Relaxed surfaces of AgV2F7 (P-1)

Miller indices refer to the conventional cell with roughly a = 7.4 Å, b = 7.5 Å, c = 7.9 Å, alpha = 57.3°, beta = 90.7°, gamma = 60.9°. A slab's termination, or an adsorbate's site, needn't be the most stable one. Unless it was free, the lattice is the bulk crystal's, which may come from another functional.

A (011) slab (4 Ag, 28 F and 8 V atoms, net moment 16 μB), relaxed in r2SCAN with the first 13 atoms held:
40
Lattice="7.2921 0 0 -3.6405 6.4077 0 0 0 27.6601" pbc="T T F"
F -1.197 5.032 12.247
F -0.439 1.883 12.251
F 1.82 5.783 12.312
F 4.213 1.597 13.096
Ag 2.172 0.8 13.585
V 5.818 0.8 13.585
Ag 0.351 4.004 13.585
F 0.13 0.003 14.075
F -1.117 2.224 14.859
F 1.9 2.975 14.924
F 1.142 6.124 14.92
F -0.675 4.53 16.149
F 2.808 0.894 16.354
Ag 7.131 0.065 7.681
F 0.669 2.043 8.634
F 2.179 4.781 8.637
F -1.99 5.446 8.656
F 6.158 0.631 9.928
F -1.199 3.338 10.127
F 0.176 5.773 10.153
V 0.159 2.035 10.39
V -1.655 5.221 10.445
V 1.986 5.21 10.408
F 1.48 0.697 10.846
F 3.807 4.724 10.807
F 1.386 3.441 11.003
F 4.141 3.341 16.47
V -1.313 2.773 16.731
V 2.327 2.77 16.747
V 0.529 6.011 16.736
F 0.512 2.242 17.115
F 5.384 1.026 17.311
F 1.829 4.655 17.303
F 2.716 2.526 18.578
F -0.196 5.989 18.623
F -1.457 3.362 18.688
Ag 2.902 4.476 19.656
V -0.807 4.7 19.801
F -2.376 5.161 20.623
F 0.68 4.327 20.761

A (011) slab (8 Ag, 56 F and 16 V atoms, net moment 32 μB), relaxed in r2SCAN with the first 32 atoms held:
80
Lattice="7.3697 0 0 -0.1654 12.6806 0 0 0 27.171" pbc="T T F"
F 6.299 1.174 11.383
F 3.948 5.138 11.399
F 2.532 7.514 11.383
F 0.18 11.478 11.399
V 0.816 0.632 11.767
V 4.501 0.632 11.767
V 2.617 3.802 11.767
V 0.733 6.972 11.767
V 4.418 6.972 11.767
V 6.219 10.143 11.767
F 1.287 2.467 12.135
F 4.889 8.807 12.135
F 2.703 0.09 12.152
F 6.305 6.431 12.152
F 1.422 5.198 12.357
F 5.024 11.538 12.357
F 0.445 0.329 13.581
F 4.701 1.226 13.585
F 3.209 3.675 13.647
F 4.047 6.669 13.581
F 0.934 7.566 13.585
F 6.811 10.015 13.647
F 5.757 3.662 14.431
F 1.989 10.002 14.431
V 4.271 2.661 14.92
Ag 2.387 5.831 14.92
Ag 6.072 5.831 14.92
V 0.503 9.001 14.92
Ag 2.304 12.171 14.92
Ag 5.989 12.171 14.92
F 2.785 1.659 15.409
F 6.387 8 15.409
F -0.074 5.865 7.35
F 4.265 0.411 7.507
F 1.34 3.393 7.587
F 3.865 10.188 7.917
F 2.637 5.872 8.174
F 6.505 12.169 8.235
Ag 6.938 1.758 8.486
Ag 3.019 2.038 8.529
V 0.886 4.957 8.545
Ag 3.217 8.106 8.543
V 4.78 11.653 8.553
Ag 4.604 4.914 8.693
F 6.566 3.957 9.023
F 1.995 3.958 9.948
F 4.814 7.104 9.933
F 1.281 0.955 9.968
F 0.594 6.259 9.983
F 5.485 10.362 9.979
F 4.032 12.653 9.982
F 3.841 2.406 11.129
F 0.084 8.766 11.225
F 5.344 1.587 16.16
F 3.913 4.108 16.241
F 1.593 8.019 16.191
F 0.057 10.478 16.219
F 0.689 5.137 16.282
F 4.381 11.438 16.423
F 3.397 6.53 17.411
F 7.246 2.848 17.574
F 7.158 0.155 17.728
F 5.886 5.261 17.694
F 3.522 9.247 17.806
F 2.085 11.611 17.808
V 5.885 1.608 18.017
V 2.18 7.873 18.029
V 0.373 4.688 18.1
V 4.051 4.774 18.116
V 0.274 10.976 18.051
F 2.217 4.146 18.247
V 3.963 11.087 18.24
F 4.652 0.262 18.605
F 4.737 2.972 18.629
F 0.958 6.533 18.566
F 0.989 9.251 18.65
F 5.853 10.571 18.599
F 4.047 5.469 19.742
F 7.304 4.299 19.765
F 3.496 10.851 19.936

A (100) slab (4 Ag, 28 F and 8 V atoms, net moment 16 μB), relaxed in r2SCAN with the first 17 atoms held:
40
Lattice="7.3697 0 0 3.3074 6.7061 0 0 0 26.1006" pbc="T T F"
F 7.22 4.966 11.013
F 5.427 0.614 11.059
Ag 3.768 2.159 11.391
Ag 7.452 2.159 11.391
V 5.421 5.512 11.391
V 9.106 5.512 11.391
F 2.108 3.703 11.724
F 3.623 6.058 11.77
F 5.221 4.004 12.568
F 6.11 6.67 12.859
F 8.635 5.79 13.241
F 7.137 2.437 13.597
F 4.589 1.696 13.852
V 5.651 3.238 14.372
V 7.305 6.591 14.372
F 6.713 4.781 14.892
F 4.166 4.039 15.147
F 2.181 1.47 6.851
F 4.6 3.557 7.238
F 4.042 6.117 7.971
V 3.571 4.311 8.442
V 1.622 1.085 8.469
F 7.516 1.911 9.129
F 2.74 2.681 9.068
F 9.539 5.224 9.55
F 4.75 4.286 9.989
F 2.361 0.273 10.084
F 2.591 0.677 15.494
F 8.492 6.604 15.857
F 6.091 2.422 16.142
F 0.315 0.332 16.98
Ag 3.15 4.57 17.084
V 2.155 0.946 17.284
V 5.831 0.95 17.418
F 3.98 1.563 17.694
F 1.678 2.695 17.676
Ag 7.179 4.217 17.895
F 5.766 6.075 18.172
F 8.946 5.98 18.272
F 6.445 2.076 18.724

A (110) slab (8 Ag, 56 F and 16 V atoms, net moment 32 μB), relaxed in r2SCAN with the first 34 atoms held:
80
Lattice="7.512 0 0 1.1048 13.1014 0 0 0 26.5346" pbc="T T F"
F 7.642 6.444 11.378
F 4.439 12.995 11.378
F 0.681 0.133 11.529
F 4.99 6.684 11.529
V 0.35 1.996 11.862
Ag 4.106 1.996 11.862
V 6.261 5.271 11.862
Ag 0.903 8.546 11.862
V 4.659 8.546 11.862
V 3.057 11.822 11.862
F 7.531 3.858 12.195
F 4.328 10.409 12.195
F 4.879 4.098 12.347
F 1.675 10.649 12.347
F 6.39 1.478 13.071
F 3.186 8.029 13.071
F 1.672 1.948 13.267
F 5.98 8.499 13.267
F 6.346 5.826 13.782
F 3.142 12.377 13.782
F 4.012 1.069 14.319
F 2.769 5.641 14.285
F 0.809 7.62 14.319
F 7.078 12.192 14.285
V 2.178 0.857 14.856
V 5.934 0.857 14.856
Ag 4.332 4.132 14.856
V 2.73 7.408 14.856
V 6.486 7.408 14.856
Ag 1.129 10.683 14.856
F 0.344 0.645 15.392
F 5.895 2.624 15.426
F 4.652 7.195 15.392
F 2.691 9.175 15.426
F 2.116 9.385 7.34
F 5.696 4.29 7.524
F 2.609 1.547 7.934
F 6.911 8.047 7.894
F 5.623 1.453 8.057
Ag 7.537 5.831 8.121
F 0.341 2.99 8.32
F 2.165 4.794 8.32
F 4.737 9.665 8.359
F 6.723 11.34 8.5
V 2.223 3.054 8.849
V 5.961 3.058 8.825
V 6.685 9.564 8.885
V 2.905 9.674 8.891
Ag 5.196 13.063 8.998
F 4.093 3.114 9.492
F 1.018 9.564 9.595
F 3.073 11.296 9.893
F 6.31 4.634 9.982
F 3.31 8.547 10.407
F 6.47 2.058 10.498
F 1.819 2.555 10.618
F 6.14 9.113 10.624
F 2.354 2.478 15.885
F 6.69 9.091 15.928
F 7.072 6.399 16.418
F 3.689 12.819 16.407
F 2.21 6.788 16.595
F 5.48 0.193 16.66
F 5.358 10.959 17.312
F 3.846 4.158 17.511
F 1.145 4.354 17.544
V 2.414 2.986 17.753
V 6.68 9.516 17.785
V 5.039 12.759 17.777
Ag 1.57 12.681 17.934
V 0.825 6.298 17.95
F 3.764 1.559 18.123
F 8.064 8.251 18.2
F 1.164 1.74 18.326
Ag 4.554 6.311 18.299
F 7.63 10.977 18.427
F 5.355 8.585 18.577
F 6.865 5.925 18.958
F 3.794 12.366 19.029
F 2.242 6.205 19.108
